Relaxed surfaces of AgBiCr2O8 (I-4)

Miller indices refer to the conventional cell with roughly a = 5.1 Å, c = 11.9 Å. A slab's termination, or an adsorbate's site, needn't be the most stable one. Unless it was free, the lattice is the bulk crystal's, which may come from another functional.

A (112) slab (4 Ag, 4 Bi, 8 Cr and 32 O atoms), relaxed in r2SCAN+rVV10 with the first 20 atoms held:
48
Lattice="6.7893 0 0 0 7.1334 0 0 0 26.7618" pbc="T T F"
O 1.101 5.761 11.191
O 5.468 6.685 11.746
Ag 3.042 0 11.862
Bi 6.437 1.783 11.862
Cr 3.042 3.567 11.862
Cr 6.437 5.35 11.862
O 4.046 2.262 11.999
O 1.568 3.156 12.485
O 3.614 4.871 12.698
O 1.065 0.411 13.3
O 6.489 4.939 13.462
O 4.025 0.449 14.082
O 6.017 2.194 14.226
O 3.594 3.118 14.781
Cr 1.168 0 14.896
Cr 4.563 1.783 14.896
Ag 1.168 3.567 14.896
Bi 4.563 5.35 14.896
O 2.172 5.829 15.034
O 6.484 6.723 15.52
O 4.666 0.184 7.321
O 1.132 0.429 7.984
O 3.043 2.247 8.351
O 0.571 3.141 8.48
Cr 1.554 1.832 8.782
Cr 4.901 7.019 8.84
Ag 4.944 3.454 8.914
O 5.98 5.695 8.945
Bi 1.436 5.496 8.957
O 3.446 6.562 9.541
O 5.508 1.226 9.607
O 2.921 4.004 10.287
O 1.475 1.443 10.413
O 5.909 4.011 11.06
O 1.741 1.342 15.753
O 5.963 3.947 16.352
O 4.616 1.365 16.475
O 2.142 3.978 17.189
O 4.117 5.876 17.207
Bi 2.423 1.856 17.782
O 1.66 6.683 17.899
Ag 6.115 6.967 17.879
Cr 6.029 3.485 17.958
Cr 2.71 5.388 17.973
O 0.274 2.109 18.173
O 4.573 3.066 18.514
O 6.536 4.745 18.803
O 3.012 5.102 19.482

A (100) slab (5 Ag, 5 Bi, 10 Cr and 40 O atoms), relaxed in r2SCAN+rVV10 with the first 20 atoms held:
60
Lattice="5.044 0 0 0 11.554 0 0 0 27.0161" pbc="T T F"
O 1.213 4.851 11.618
O 3.756 9.551 11.639
O 4.412 6.703 12.199
O 1.869 7.78 12.22
O 3.154 0.926 12.295
O 0.653 2.003 12.274
O 3.81 3.774 12.855
O 1.309 10.628 12.876
Cr 2.522 0 13.508
Cr 0 2.888 13.508
Ag 2.522 5.777 13.508
Bi 0 8.665 13.508
O 3.735 10.628 14.14
O 1.234 3.774 14.161
O 1.89 0.926 14.721
O 4.391 2.003 14.742
O 0.632 6.703 14.817
O 3.175 7.78 14.796
O 3.831 4.851 15.398
O 1.288 9.551 15.377
O 0.38 2.142 7.146
O 2.998 0.83 7.201
O 1.654 10.187 7.699
O 4.187 4.355 7.763
Cr 0.011 3.105 8.329
Cr 2.607 11.428 8.361
Bi 0.145 8.934 8.629
Ag 2.539 5.699 8.661
O 4.022 10.66 9.021
O 1.456 3.682 9.05
O 4.236 2.215 9.536
O 1.863 0.694 9.562
O 0.622 6.688 9.732
O 3.116 7.825 9.736
O 3.846 4.84 10.422
O 1.215 9.572 10.369
Bi 2.554 2.88 10.857
Ag 5.034 0.165 10.991
Cr 0.02 5.775 10.995
Cr 2.519 8.675 11.007
Ag 0.01 0.165 16.025
Cr 5.024 5.775 16.021
Cr 2.525 8.675 16.009
Bi 2.49 2.88 16.159
O 1.198 4.84 16.594
O 3.829 9.572 16.647
O 4.422 6.688 17.284
O 1.928 7.825 17.28
O 3.181 0.694 17.454
O 0.809 2.215 17.48
O 3.588 3.682 17.966
O 1.022 10.66 17.995
Ag 2.505 5.699 18.355
Bi 4.899 8.934 18.387
Cr 5.033 3.105 18.687
Cr 2.437 11.428 18.655
O 0.857 4.355 19.253
O 3.39 10.187 19.317
O 2.046 0.83 19.815
O 4.665 2.142 19.87

A (112) slab (6 Ag, 6 Bi, 12 Cr and 48 O atoms), relaxed in r2SCAN+rVV10 with the first 24 atoms held:
72
Lattice="6.7893 0 0 0 7.1334 0 0 0 32.8316" pbc="T T F"
O 6.489 4.939 13.462
O 4.025 0.449 14.082
O 6.017 2.194 14.226
O 3.594 3.118 14.781
Cr 1.168 0 14.896
Cr 4.563 1.783 14.896
Ag 1.168 3.567 14.896
Bi 4.563 5.35 14.896
O 2.172 5.829 15.034
O 6.484 6.723 15.52
O 1.741 1.305 15.733
O 5.981 3.977 16.335
O 4.615 1.373 16.497
O 2.152 4.015 17.117
O 4.143 5.761 17.261
O 1.72 6.685 17.816
Ag 6.084 0 17.931
Bi 2.689 1.783 17.931
Cr 6.084 3.567 17.931
Cr 2.689 5.35 17.931
O 0.299 2.262 18.069
O 4.61 3.156 18.555
O 6.656 4.871 18.767
O 4.107 0.411 19.369
O 4.642 0.197 7.313
O 1.127 0.42 7.985
O 3.017 2.285 8.325
O 0.525 3.103 8.45
Cr 1.538 1.839 8.763
Cr 4.882 6.996 8.824
Ag 4.917 3.43 8.933
Bi 1.424 5.502 8.934
O 5.94 5.659 8.897
O 3.418 6.557 9.524
O 5.505 1.184 9.612
O 2.89 4.009 10.329
O 1.483 1.479 10.409
O 5.931 3.946 11.066
O 1.068 5.826 11.086
O 5.403 6.561 11.714
Bi 6.515 1.758 11.835
Ag 3.045 0.023 11.866
Cr 2.996 3.56 11.896
Cr 6.426 5.308 11.856
O 3.998 2.265 11.99
O 1.495 3.155 12.517
O 3.577 4.859 12.741
O 1.064 0.387 13.286
O 2.741 4.941 19.532
O 0.222 0.469 20.152
O 2.256 2.179 20.26
O 6.622 3.147 20.883
Cr 4.212 0.012 20.96
Cr 0.802 1.78 20.956
Ag 4.166 3.616 20.95
Bi 0.794 5.264 21.006
O 5.19 5.841 21.129
O 2.753 6.725 21.55
O 4.761 1.374 21.825
O 2.192 3.95 22.42
O 0.896 1.352 22.525
O 5.131 3.987 23.273
O 0.336 5.861 23.298
Bi 5.411 1.848 23.841
Ag 2.338 6.954 23.925
Cr 2.249 3.481 24.034
O 4.665 6.691 23.986
Cr 5.709 5.385 24.059
O 3.28 2.105 24.255
O 0.793 3.064 24.576
O 2.749 4.737 24.884
O 6.006 5.091 25.567
